Relaxed crystal structures

Zn2MnO3 (Pmc21), relaxed in r2SCAN:
{"group": "Pmc2_1", "cell": {"a": 9.768, "b": 5.692, "c": 5.271}, "sites": [["Mn", "4c", 0.167, 0.8391, 0], ["Zn", "2b", 0.5, 0.8364, -0.0003], ["Zn", "2a", 0, 0.3395, -0.0006], ["Zn", "4c", 0.3375, 0.3388, 0.0004], ["O", "4c", 0.1684, 0.82, 0.3853], ["O", "2b", 0.5, 0.8354, 0.3766], ["O", "2a", 0, 0.3368, 0.373], ["O", "4c", 0.338, 0.3351, 0.3757]]}

Li2Zn3O4 (P-4m2), relaxed in r2SCAN:
{"group": "P-4m2", "cell": {"a": 3.177, "c": 9.351}, "sites": [["Li", "1a", 0, 0, 0], ["Li", "1b", 0.5, 0.5, 0], ["Zn", "2e", 0, 0, 0.2522], ["Zn", "1c", 0.5, 0.5, 0.5], ["O", "2g", 0, 0.5, 0.1173], ["O", "2g", 0, 0.5, 0.6241]]}

Zn5O4 (P-4m2), relaxed in r2SCAN:
{"group": "P-4m2", "cell": {"a": 3.164, "c": 11.787}, "sites": [["Zn", "2e", 0, 0, 0.0996], ["Zn", "2f", 0.5, 0.5, 0.3021], ["Zn", "1d", 0, 0, 0.5], ["O", "2g", 0, 0.5, 0.202], ["O", "2g", 0, 0.5, 0.5993]]}

Zn20O19 (Pm), relaxed in r2SCAN:
{"group": "Pm", "cell": {"a": 5.553, "b": 16.086, "c": 5.159, "beta": 90.01}, "sites": [["Zn", "1a", 0.333, 0, 0.04], ["Zn", "1a", 0.6232, 0, 0.473], ["O", "1a", 0.6479, 0, 0.8578], ["Zn", "2c", 0.8346, 0.0967, -0.0219], ["Zn", "2c", 0.1815, 0.0841, 0.4737], ["O", "2c", 0.8369, 0.0936, 0.364], ["O", "2c", 0.17, 0.0938, 0.8585], ["Zn", "2c", 0.3324, 0.1954, -0.0211], ["Zn", "2c", 0.6708, 0.1953, 0.4792], ["O", "2c", 0.3307, 0.1912, 0.3638], ["O", "2c", 0.6685, 0.1975, 0.8618], ["Zn", "2c", 0.8341, 0.2981, -0.0201], ["Zn", "2c", 0.1705, 0.2945, 0.4792], ["O", "2c", 0.8331, 0.2969, 0.3623], ["O", "2c", 0.1703, 0.297, 0.862], ["Zn", "2c", 0.3335, 0.3984, -0.0199], ["Zn", "2c", 0.6692, 0.3984, 0.4797], ["O", "2c", 0.3317, 0.3974, 0.3631], ["O", "2c", 0.6697, 0.399, 0.862], ["Zn", "1b", 0.8343, 0.5, -0.02], ["Zn", "1b", 0.1703, 0.5, 0.4794], ["O", "1b", 0.833, 0.5, 0.3625], ["O", "1b", 0.1707, 0.5, 0.8622]]}

Zn5Mn4O9 (Cmc21), relaxed in r2SCAN:
{"group": "Cmc2_1", "cell": {"a": 29.767, "b": 5.622, "c": 5.284}, "sites": [["Zn", "4a", 0, 0.3334, 0], ["Zn", "8b", 0.054, 0.8327, -0.0001], ["Zn", "8b", 0.1072, 0.3327, 0.0017], ["Mn", "8b", 0.1655, 0.8215, -0.0002], ["Mn", "8b", 0.2199, 0.3156, 0.0006], ["O", "4a", 0, 0.3354, 0.3754], ["O", "8b", 0.0538, 0.8362, 0.3752], ["O", "8b", 0.1076, 0.3374, 0.3758], ["O", "8b", 0.1619, 0.8326, 0.3853], ["O", "8b", 0.2223, 0.3405, 0.383]]}
